Relaxed point defects in Hf3O3N2 (Cmcm)

Each is one defect in a periodic cell, named by the atoms that it adds and removes. Nearby atoms may have rearranged, and its site needn't be the most stable one. Unless it was free, the lattice is the bulk crystal's, which may come from another functional.

One N vacancy (Hf30N19O30, charge +3), loosely relaxed in r2SCAN:
79
Lattice="0 -10.5097 0 0 0 10.5352 -10.0787 -5.2548 0" pbc="T T T"
Hf -7.82 -11.965 0.615
Hf -3.961 -11.984 0.588
Hf -6.117 -6.73 0.587
Hf -2.262 -6.709 0.616
Hf 0 -1.518 0.616
N -5.981 -12.546 0.828
N -8.079 -7.342 0.844
N -4.099 -7.29 0.829
N -2 -2.086 0.846
O -10.075 -15.172 1.111
O -8.139 -10.045 1.22
O -4.029 -10.014 1.188
O -6.047 -4.759 1.188
O -1.94 -4.788 1.221
O -8.21 -13.067 2.428
O -1.871 -7.814 2.428
Hf -8.067 -8.501 2.65
Hf -4.057 -8.511 2.639
O -6.036 -7.899 2.628
Hf -6.023 -3.256 2.641
O -4.043 -2.641 2.628
O 0.001 -2.584 2.641
Hf -2.012 -3.244 2.652
Hf -0.002 -8.661 2.774
O -4.003 -10.054 4.029
O -6.069 -4.799 4.028
O -8.058 -10.058 4.055
O -0.003 -10.102 4.064
O -2.015 -4.803 4.055
N -6.103 -12.618 4.392
N -8.044 -7.36 4.446
N -3.977 -7.362 4.392
N -0.001 -7.412 4.444
N -2.036 -2.105 4.446
Hf -8.089 -12.007 4.695
Hf -4.054 -12.032 4.656
Hf -6.026 -6.778 4.657
Hf -1.992 -6.752 4.697
Hf 0.001 -1.579 4.686
Hf -8.032 -8.998 5.871
Hf -4.003 -9.017 5.861
Hf -0.001 -9.018 5.933
Hf -6.076 -3.762 5.86
Hf -2.048 -3.742 5.871
N -8.073 -13.666 6.13
N -6.009 -8.408 6.096
N -2.008 -8.41 6.132
N -4.071 -3.153 6.095
N 0 -3.198 6.083
O -8.09 -10.974 6.492
O -4.058 -10.977 6.471
O -6.028 -5.723 6.471
O -1.995 -5.719 6.494
O -0.001 -0.49 6.489
Hf -8.059 -12.488 7.909
Hf -4.038 -12.521 7.887
O -8.05 -7.926 7.896
O 0 -7.943 7.894
Hf -6.04 -7.268 7.887
Hf -2.017 -7.233 7.911
O -2.031 -2.671 7.894
Hf 0 -2.078 7.863
O -6.083 -13.169 7.951
O -3.996 -7.916 7.954
O -7.958 -10.936 9.314
O -3.958 -10.942 9.297
O -6.125 -5.689 9.296
O -2.127 -5.681 9.314
O -0.004 -0.511 9.255
Hf -10.077 -14.403 9.742
N -6.036 -8.398 9.718
N -4.043 -3.14 9.717
N -0.001 -3.137 9.72
N -8.167 -13.574 9.828
N -1.908 -8.318 9.832
Hf -8.066 -8.98 9.925
Hf -4.049 -8.995 9.899
Hf -6.03 -3.742 9.901
Hf -2.013 -3.725 9.926

One N vacancy (Hf30N19O30, charge -1, atomic moments summing to 1.4 μB), relaxed in r2SCAN:
79
Lattice="0 -10.5097 0 0 0 10.5352 -10.0787 -5.2548 0" pbc="T T T"
Hf -8.055 -12.054 0.646
Hf -4.025 -12.02 0.596
Hf -6.059 -6.765 0.592
Hf -2.03 -6.798 0.644
Hf -0.002 -1.516 0.592
N -6.042 -12.599 0.822
N -8.066 -7.357 0.828
N -4.041 -7.343 0.824
N -2.016 -2.103 0.825
O 0 -10.088 1.22
O -8.035 -10.046 1.223
O -4.01 -10.048 1.213
O -6.061 -4.792 1.214
O -2.036 -4.791 1.224
Hf 0.001 -8.417 2.457
O -8.029 -13.095 2.643
Hf -8.068 -8.498 2.63
Hf -4.031 -8.488 2.632
O -6.052 -7.852 2.635
O -2.049 -7.84 2.639
Hf -6.052 -3.233 2.632
Hf -2.017 -3.243 2.63
O -4.03 -2.596 2.633
O -0.002 -2.624 2.631
O -10.075 -15.293 4.023
O -8.046 -10.044 4.05
O -4.039 -10.047 4.046
O -6.036 -4.792 4.047
O -2.028 -4.789 4.049
N -6.041 -12.604 4.44
N -8.065 -7.346 4.432
N -4.038 -7.349 4.438
N 0 -7.334 4.437
N -2.017 -2.091 4.432
Hf -0.002 -1.482 4.646
Hf -8.082 -12.022 4.655
Hf -4.032 -12.017 4.666
Hf -6.049 -6.762 4.664
Hf -1.997 -6.767 4.653
Hf 0.001 -8.994 5.804
Hf -8.065 -8.994 5.862
Hf -4.024 -8.985 5.862
Hf -6.053 -3.731 5.863
Hf -2.012 -3.74 5.863
N -8.063 -13.665 6.098
N -6.047 -8.409 6.1
N -2.014 -8.411 6.096
N -4.031 -3.155 6.102
N 0 -3.163 6.091
O -8.063 -10.963 6.486
O -4.03 -10.963 6.485
O -6.054 -5.708 6.485
O -2.019 -5.709 6.486
O -0.002 -0.462 6.477
O -6.049 -13.141 7.905
Hf -8.083 -12.522 7.908
Hf -4.029 -12.524 7.898
O -8.061 -7.9 7.894
O -4.029 -7.886 7.901
O 0 -7.89 7.9
Hf -10.076 -7.283 7.887
Hf -6.046 -7.27 7.896
Hf -1.992 -7.268 7.907
O -2.017 -2.645 7.895
O -8.119 -10.984 9.335
O -4.027 -10.965 9.312
O -6.06 -5.71 9.311
O -1.97 -5.729 9.333
O -0.009 -0.494 9.311
N -8.076 -13.662 9.708
N -6.047 -8.415 9.697
N -2.004 -8.406 9.71
N -4.031 -3.162 9.698
N 0.001 -3.185 9.69
Hf -8.066 -9.019 9.941
Hf -4.02 -8.989 9.925
Hf 0 -9.038 9.932
Hf -2.012 -3.763 9.941
Hf -6.057 -3.734 9.925

One N vacancy (Hf30N19O30, charge -3, atomic moments summing to 1.3 μB), relaxed in r2SCAN:
79
Lattice="0 -10.5097 0 0 0 10.5352 -10.0787 -5.2548 0" pbc="T T T"
Hf -8.118 -12.089 0.629
Hf -4.032 -12.027 0.589
Hf -6.051 -6.775 0.584
Hf -1.968 -6.836 0.631
Hf 0 -1.502 0.559
N -6.037 -12.605 0.821
N -8.064 -7.358 0.828
N -4.044 -7.348 0.828
N -2.017 -2.104 0.822
O -3.998 -10.056 1.226
O -8.093 -10.049 1.219
O -6.076 -4.8 1.222
O -1.974 -4.792 1.221
O -0.005 -10.143 1.297
Hf 0 -8.426 2.457
Hf -8.079 -8.5 2.619
Hf -4.025 -8.474 2.628
O -6.057 -7.861 2.642
Hf -6.058 -3.222 2.624
Hf -2.007 -3.246 2.616
O -4.024 -2.61 2.635
O -0.002 -2.641 2.643
O -8.017 -13.077 2.678
O -2.062 -7.816 2.676
O -8.042 -10.043 4.043
O -4.04 -10.043 4.046
O -6.034 -4.789 4.047
O -2.035 -4.787 4.044
O -10.073 -15.299 4.057
N -6.025 -12.597 4.444
N -8.07 -7.343 4.426
N -4.054 -7.341 4.446
N -2.013 -2.087 4.426
N 0 -7.321 4.468
Hf -8.083 -12.028 4.652
Hf -4.023 -12.014 4.667
Hf -6.058 -6.761 4.664
Hf -1.995 -6.772 4.653
Hf -0.003 -1.479 4.65
Hf 0.001 -8.979 5.828
Hf -8.073 -8.998 5.862
Hf -4.029 -8.973 5.866
Hf -6.048 -3.719 5.865
Hf -2.006 -3.742 5.863
N -8.05 -13.67 6.088
N -6.06 -8.407 6.095
N -2.027 -8.416 6.089
N -4.019 -3.152 6.096
N 0 -3.163 6.089
O -8.051 -10.958 6.474
O -4.023 -10.956 6.483
O -6.061 -5.702 6.483
O -2.029 -5.702 6.475
O -0.007 -0.46 6.483
O 0 -7.846 7.817
O -6.028 -13.13 7.876
Hf -8.097 -12.537 7.931
Hf -4.028 -12.523 7.902
O -8.066 -7.887 7.881
O -4.051 -7.875 7.871
Hf -10.076 -7.261 7.907
Hf -6.047 -7.269 7.9
Hf -1.979 -7.281 7.931
O -2.013 -2.632 7.884
O -8.027 -10.971 9.297
O -4.057 -10.971 9.314
O -10.077 -5.748 9.319
O -6.026 -5.719 9.314
O -2.064 -5.717 9.3
N -8.033 -13.714 9.656
N -2.046 -8.455 9.658
N -6.059 -8.416 9.685
N -4.017 -3.161 9.685
N 0 -3.208 9.673
Hf -8.067 -9.038 9.942
Hf -4.015 -8.983 9.939
Hf -2.011 -3.78 9.941
Hf -6.063 -3.728 9.934
Hf -0.001 -8.929 10.104

One N vacancy (Hf30N19O30, charge -2, atomic moments summing to 0.6 μB), relaxed in r2SCAN:
79
Lattice="0 -10.5097 0 0 0 10.5352 -10.0787 -5.2548 0" pbc="T T T"
Hf -8.027 -12.075 0.641
Hf -4.012 -12.025 0.592
Hf -6.069 -6.772 0.585
Hf -2.049 -6.828 0.643
Hf -0.001 -1.505 0.579
N -6.013 -12.609 0.818
N -8.07 -7.363 0.831
N -4.066 -7.353 0.823
N -2.009 -2.11 0.826
O -3.994 -10.057 1.218
O -8.046 -10.049 1.226
O -6.082 -4.801 1.215
O -2.023 -4.796 1.229
O -10.072 -15.367 1.26
Hf 0 -8.382 2.393
Hf -8.076 -8.5 2.629
Hf -4.035 -8.485 2.632
O -6.059 -7.855 2.643
Hf -6.048 -3.232 2.629
Hf -2.01 -3.247 2.628
O -4.021 -2.602 2.638
O -0.003 -2.634 2.639
O -8.007 -13.066 2.657
O -2.072 -7.805 2.655
O -10.074 -15.293 4.037
O -8.051 -10.045 4.048
O -4.043 -10.047 4.045
O -6.031 -4.792 4.047
O -2.026 -4.788 4.05
N -6.029 -12.605 4.446
N -8.071 -7.345 4.432
N -4.05 -7.349 4.446
N 0 -7.319 4.442
N -2.013 -2.09 4.433
Hf -8.082 -12.027 4.648
Hf -1.996 -6.771 4.647
Hf -0.003 -1.472 4.648
Hf -4.025 -12.017 4.667
Hf -6.056 -6.764 4.664
Hf 0.001 -8.986 5.794
Hf -8.074 -8.998 5.863
Hf -4.03 -8.979 5.862
Hf -6.048 -3.725 5.863
Hf -2.005 -3.743 5.866
N -8.06 -13.669 6.093
N -6.057 -8.413 6.096
N -2.017 -8.415 6.092
N -4.022 -3.157 6.099
N -0.001 -3.161 6.097
O -8.048 -10.962 6.483
O -4.023 -10.961 6.485
O -6.063 -5.707 6.483
O -2.033 -5.707 6.482
O -0.004 -0.457 6.482
O -6.031 -13.137 7.888
Hf -8.087 -12.533 7.913
Hf -4.022 -12.528 7.897
O -8.068 -7.892 7.888
O -4.05 -7.878 7.88
O 0 -7.851 7.898
Hf -10.077 -7.263 7.899
Hf -6.054 -7.272 7.893
Hf -1.991 -7.28 7.912
O -2.011 -2.638 7.892
O -8.114 -10.987 9.327
O -4.036 -10.973 9.31
O -6.049 -5.717 9.309
O -1.971 -5.737 9.329
O -0.009 -0.48 9.326
N -8.042 -13.669 9.686
N -10.077 -8.448 9.682
N -6.062 -8.421 9.687
N -2.04 -8.422 9.68
N -4.015 -3.171 9.69
Hf -8.074 -9.031 9.945
Hf -4.027 -8.993 9.922
Hf -2.004 -3.778 9.948
Hf -6.051 -3.738 9.92
Hf -0.004 -8.978 10.034

One N vacancy (Hf30N19O30, atomic moments summing to 0.6 μB), relaxed in r2SCAN:
79
Lattice="0 -10.5097 0 0 0 10.5352 -10.0787 -5.2548 0" pbc="T T T"
Hf -8.053 -12.004 0.643
Hf -4.031 -12.011 0.601
Hf -6.046 -6.756 0.595
Hf -2.002 -6.786 0.625
Hf -0.003 -1.515 0.606
N -6.062 -12.576 0.831
N -8.059 -7.344 0.832
N -4.011 -7.323 0.83
N -2.02 -2.093 0.831
O -10.026 -15.306 1.2
O -8.029 -10.031 1.219
O -4.018 -10.038 1.209
O -6.047 -4.78 1.211
O -2.023 -4.786 1.222
O -8.077 -13.143 2.59
Hf -8.061 -8.49 2.634
Hf -4.026 -8.486 2.625
Hf -0.003 -8.49 2.593
O -6.04 -7.864 2.628
O -1.991 -7.868 2.588
Hf -6.059 -3.237 2.629
Hf -2.024 -3.243 2.631
O -4.039 -2.6 2.633
O -0.003 -2.612 2.635
O -10.068 -15.301 4.034
O -4.029 -10.046 4.043
O -6.042 -4.791 4.046
O -8.051 -10.045 4.053
O -2.028 -4.79 4.052
N -6.066 -12.603 4.426
N -0.001 -7.361 4.445
N -8.058 -7.346 4.435
N -4.017 -7.349 4.421
N -2.025 -2.093 4.438
Hf -8.084 -12.015 4.672
Hf -4.043 -12.017 4.662
Hf -6.039 -6.763 4.663
Hf -1.998 -6.759 4.666
Hf -0.004 -1.509 4.657
Hf -10.077 -14.259 5.855
Hf -8.057 -8.991 5.865
Hf -4.021 -8.995 5.86
Hf -6.061 -3.738 5.862
Hf -2.026 -3.736 5.865
N -8.067 -13.661 6.111
N -6.037 -8.405 6.098
N -2.012 -8.41 6.102
N -0.002 -3.166 6.088
N -4.047 -3.15 6.102
O -8.078 -10.965 6.492
O -4.042 -10.964 6.484
O -6.048 -5.709 6.48
O -2.015 -5.711 6.484
O -0.005 -0.47 6.483
O -6.068 -13.146 7.926
Hf -8.079 -12.51 7.917
Hf -4.037 -12.522 7.903
O -8.059 -7.901 7.895
O -4.023 -7.879 7.904
O 0 -7.915 7.898
Hf -6.041 -7.26 7.898
Hf -2.006 -7.263 7.904
O -2.026 -2.654 7.898
Hf -0.005 -2.043 7.889
O -8.098 -10.964 9.336
O -4.031 -10.961 9.314
O -6.072 -5.697 9.311
O -1.966 -5.724 9.333
O -0.045 -0.505 9.306
N -10.077 -8.426 9.703
N -6.034 -8.398 9.703
N -1.989 -8.41 9.71
N -4.044 -3.157 9.71
N -8.116 -13.634 9.754
Hf -0.012 -9.068 9.866
Hf -8.058 -8.991 9.936
Hf -4.016 -8.986 9.925
Hf -2.018 -3.752 9.946
Hf -6.067 -3.726 9.934

One N vacancy (Hf60N39O60, charge +1), relaxed in r2SCAN:
159
Lattice="8.063 10.5097 0 -8.063 0 -10.5352 -4.0315 10.5097 10.5352" pbc="T T T"
N -2.015 8.419 -9.704
O -0.001 11.011 -9.349
O -6.093 2.667 -7.973
Hf -8.062 1.974 -7.868
Hf -2.019 7.27 -7.904
O -4.033 7.901 -7.907
O -0.001 7.906 -7.907
O -6.05 5.721 -6.486
O -2.022 5.714 -6.487
O -4.019 10.976 -6.497
O 0.002 10.968 -6.5
N -8.06 3.148 -6.109
N -4.048 3.161 -6.118
N -6.047 8.418 -6.102
N -2.016 8.412 -6.103
Hf -2.02 3.745 -5.877
Hf -6.052 3.759 -5.861
Hf -4.031 9.001 -5.872
Hf 0 8.984 -5.868
Hf -2.009 14.265 -5.862
Hf -4.033 1.509 -4.674
Hf -6.046 6.776 -4.666
Hf -2.018 6.769 -4.669
Hf -4.027 12.023 -4.67
Hf 0.002 12.023 -4.651
N -2.021 2.103 -4.441
N -8.062 7.358 -4.438
N -4.031 7.358 -4.438
N -0.001 7.356 -4.439
N -2.012 12.61 -4.437
N 2.018 12.613 -4.434
O -6.046 4.798 -4.051
O -4.029 10.056 -4.056
O 0.001 10.055 -4.06
O 4.032 10.054 -4.057
O -2.009 15.306 -4.055
O -2.011 4.794 -4.05
O -4.018 2.608 -2.622
Hf -2.012 3.253 -2.639
O -10.08 7.862 -2.64
O -6.048 7.872 -2.636
O -2.014 7.868 -2.636
O 2.016 7.869 -2.636
Hf -8.064 8.501 -2.639
Hf -4.03 8.501 -2.635
Hf 0 8.502 -2.636
Hf 4.032 8.497 -2.64
O -4.034 13.124 -2.636
O 0.005 13.12 -2.636
Hf -6.048 13.753 -2.64
Hf -2.017 13.755 -2.632
Hf 2.02 13.754 -2.631
O -6.057 4.798 -1.223
O -2.033 4.797 -1.214
O 2.03 4.799 -1.214
O -8.082 10.06 -1.225
O -4.032 10.053 -1.222
O 0.002 10.055 -1.223
O 4.048 10.058 -1.226
O -6.039 15.309 -1.224
O -2.017 15.309 -1.223
N -1.98 2.126 -0.792
N -8.065 7.364 -0.834
N -4.03 7.354 -0.835
N 0.001 7.359 -0.839
N 4.031 7.36 -0.833
N -6.057 12.608 -0.832
N -2.016 12.609 -0.835
N 2.025 12.608 -0.829
N -4.032 17.873 -0.83
Hf -0.001 1.459 -0.674
Hf -6.048 6.775 -0.606
Hf -2.011 6.774 -0.605
Hf 2.011 6.776 -0.605
Hf -8.066 12.02 -0.615
Hf -4.032 12.02 -0.607
Hf -0.001 12.021 -0.603
Hf 4.034 12.018 -0.612
Hf -6.048 17.282 -0.605
Hf -2.015 17.281 -0.604
Hf -2.082 3.756 0.605
Hf 2.081 3.757 0.605
Hf -8.065 9.003 0.599
Hf -4.031 8.999 0.598
Hf 0 9.003 0.6
Hf 4.032 9.001 0.599
Hf -6.032 14.262 0.592
Hf -2.016 14.259 0.598
Hf 2 14.263 0.596
Hf -4.032 19.507 0.605
N -6.048 8.418 0.828
N -2.014 8.41 0.829
N 2.016 8.414 0.829
N -8.068 13.693 0.82
N -4.032 13.67 0.828
N -0.001 13.671 0.83
N 4.036 13.692 0.823
N -2.018 18.93 0.832
O -1.967 5.709 1.219
O 1.969 5.711 1.22
O -8.069 10.985 1.207
O -4.03 10.972 1.212
O -0.001 10.973 1.214
O 4.036 10.982 1.208
O -6.047 16.228 1.214
O -2.015 16.228 1.214
O 2.015 16.228 1.212
Hf -6.048 7.271 2.629
Hf -2.011 7.274 2.634
Hf 2.011 7.276 2.635
O -4.03 7.896 2.629
O 0.001 7.912 2.632
Hf -8.068 12.526 2.628
Hf -4.033 12.522 2.626
Hf -0.001 12.525 2.631
Hf 4.035 12.525 2.631
O -6.06 13.149 2.622
O 2.026 13.149 2.624
O -2.017 13.153 2.63
O 6.093 13.173 2.565
Hf -2.015 17.778 2.63
O -0.002 18.413 2.628
O -2.008 5.717 4.046
O -8.074 10.975 4.038
O -4.033 10.968 4.042
O -0.002 10.975 4.047
O -2.017 16.224 4.048
O 2.016 16.223 4.042
N -6.049 8.413 4.43
N -2.015 8.414 4.433
N -4.038 13.668 4.426
N 0.002 13.673 4.429
N 4.048 13.671 4.418
N -2.016 18.921 4.432
Hf -4.033 8.996 4.659
Hf 0 9.004 4.664
Hf -2.019 14.255 4.659
Hf 2.018 14.254 4.66
Hf -0.001 19.508 4.661
Hf -2.011 6.771 5.864
Hf -4.035 12.017 5.854
Hf -0.003 12.024 5.863
Hf -2.015 17.278 5.865
Hf 2.012 17.274 5.86
N -2.021 12.612 6.098
N 2.017 12.61 6.095
N -0.002 17.864 6.095
N 4.031 17.856 6.091
O -4.035 10.047 6.482
O -0.002 10.057 6.483
O -2.028 15.305 6.488
O 2.013 15.303 6.479
O -4.035 13.101 7.9
O -0.015 13.122 7.911
Hf -2.023 13.763 7.895
O 2.015 18.369 7.896
Hf 4.03 18.989 7.882
O -4.034 10.039 9.301
N -2.054 12.636 9.741

One N vacancy (Hf60N39O60, charge +2, atomic moments summing to 0.5 μB), relaxed in r2SCAN:
159
Lattice="8.063 10.5097 0 -8.063 0 -10.5352 -4.0315 10.5097 10.5352" pbc="T T T"
N -2.012 8.432 -9.704
O 0.002 11.067 -9.393
O -6.12 2.671 -8.027
Hf -2.018 7.275 -7.905
O -4.03 7.908 -7.911
O -0.001 7.92 -7.911
Hf -8.06 1.924 -7.809
O -6.055 5.723 -6.489
O -2.026 5.716 -6.49
O -4.011 10.979 -6.503
O 0.004 10.962 -6.491
N -8.058 3.137 -6.101
N -4.059 3.161 -6.13
N -6.045 8.421 -6.104
N -2.015 8.411 -6.102
Hf -2.02 3.747 -5.884
Hf -6.052 3.769 -5.851
Hf -4.03 9.001 -5.873
Hf 0 8.966 -5.855
Hf -2.005 14.273 -5.853
Hf -4.035 1.506 -4.677
Hf -6.046 6.781 -4.668
Hf -2.023 6.77 -4.669
Hf -4.025 12.022 -4.668
Hf 0.003 12.026 -4.614
N -2.025 2.106 -4.443
N -8.06 7.361 -4.444
N -4.031 7.361 -4.44
N -0.001 7.355 -4.438
N -2.01 12.612 -4.432
N 2.021 12.615 -4.428
O -6.039 4.801 -4.052
O -2.008 4.793 -4.052
O -4.028 10.06 -4.06
O 0.003 10.055 -4.059
O 4.033 10.055 -4.062
O -2.007 15.308 -4.059
O -4.01 2.603 -2.612
Hf -2.015 3.264 -2.648
O -10.08 7.855 -2.648
O -6.05 7.876 -2.64
O -2.015 7.869 -2.637
O 2.018 7.871 -2.637
Hf -8.066 8.503 -2.648
Hf -4.032 8.505 -2.637
Hf 0 8.501 -2.632
Hf 4.035 8.497 -2.647
O -4.035 13.128 -2.639
O 0.007 13.121 -2.637
Hf -6.045 13.758 -2.646
Hf -2.021 13.761 -2.629
Hf 2.022 13.759 -2.628
O -6.072 4.802 -1.226
O -2.07 4.805 -1.221
O 2.073 4.81 -1.22
O -8.092 10.069 -1.233
O -4.031 10.056 -1.226
O 0.001 10.055 -1.225
O 4.058 10.066 -1.234
O -6.021 15.316 -1.23
O -2.02 15.316 -1.225
N -1.959 2.147 -0.763
N -8.068 7.375 -0.835
N -4.034 7.359 -0.837
N 0.002 7.357 -0.84
N 4.036 7.371 -0.833
N -6.056 12.611 -0.834
N -2.015 12.613 -0.838
N 2.024 12.607 -0.828
N -4.03 17.895 -0.826
Hf 0 1.413 -0.743
Hf -6.052 6.783 -0.611
Hf -2.014 6.785 -0.612
Hf 2.015 6.788 -0.611
Hf -8.053 12.016 -0.631
Hf -4.027 12.017 -0.611
Hf -0.006 12.017 -0.601
Hf 4.022 12.012 -0.625
Hf -6.046 17.292 -0.609
Hf -2.013 17.289 -0.606
Hf -2.164 3.773 0.603
Hf 2.165 3.777 0.601
Hf -8.064 9.008 0.597
Hf -4.032 9.001 0.597
Hf -0.001 9.004 0.601
Hf 4.033 9.005 0.598
Hf -6.006 14.277 0.584
Hf -2.017 14.266 0.596
Hf 1.974 14.276 0.592
Hf -4.03 19.508 0.604
N -6.05 8.423 0.825
N -2.015 8.411 0.824
N 2.018 8.418 0.826
N -8.04 13.713 0.816
N -4.026 13.671 0.826
N -0.007 13.67 0.829
N 4.009 13.71 0.821
N -2.02 18.942 0.832
O -1.963 5.713 1.216
O 1.966 5.717 1.218
O -8.055 10.999 1.195
O -4.028 10.974 1.208
O -0.005 10.973 1.214
O 4.023 10.995 1.198
O -6.04 16.238 1.209
O -2.015 16.236 1.21
O 2.005 16.234 1.207
O 6.124 13.176 2.511
Hf -6.05 7.274 2.624
Hf -2.01 7.278 2.631
Hf 2.012 7.283 2.634
O -4.031 7.897 2.625
O 0.002 7.916 2.628
Hf -8.055 12.523 2.63
Hf -4.03 12.519 2.622
Hf -0.006 12.522 2.632
Hf 4.023 12.521 2.637
O -6.06 13.145 2.618
O 2.027 13.141 2.621
O -2.019 13.156 2.631
Hf -2.014 17.782 2.628
O -0.004 18.421 2.624
O -1.995 5.716 4.039
O -8.081 10.978 4.03
O -4.033 10.968 4.036
O -0.004 10.977 4.045
O -2.017 16.226 4.047
O 2.014 16.221 4.035
N -6.051 8.413 4.426
N -2.015 8.415 4.428
N -4.042 13.669 4.423
N 0.002 13.675 4.427
N 4.06 13.672 4.407
N -2.017 18.92 4.432
Hf -4.034 8.995 4.648
Hf 0 9.007 4.659
Hf -2.021 14.257 4.652
Hf 2.016 14.255 4.654
Hf -0.001 19.506 4.656
Hf -4.036 12.016 5.843
Hf -2.007 6.773 5.857
Hf -0.003 12.023 5.858
Hf -2.013 17.278 5.864
Hf 2.009 17.271 5.851
N -2.022 12.614 6.097
N 2.019 12.612 6.091
N 4.03 17.848 6.077
N -0.002 17.865 6.091
O -4.037 10.044 6.475
O -0.004 10.058 6.479
O -2.036 15.305 6.487
O 2.009 15.301 6.473
O -4.036 13.097 7.894
O -0.021 13.117 7.918
Hf -2.019 13.774 7.885
O 2.016 18.362 7.889
Hf 4.031 18.973 7.856
O -4.032 10.034 9.267
N -2.074 12.66 9.77
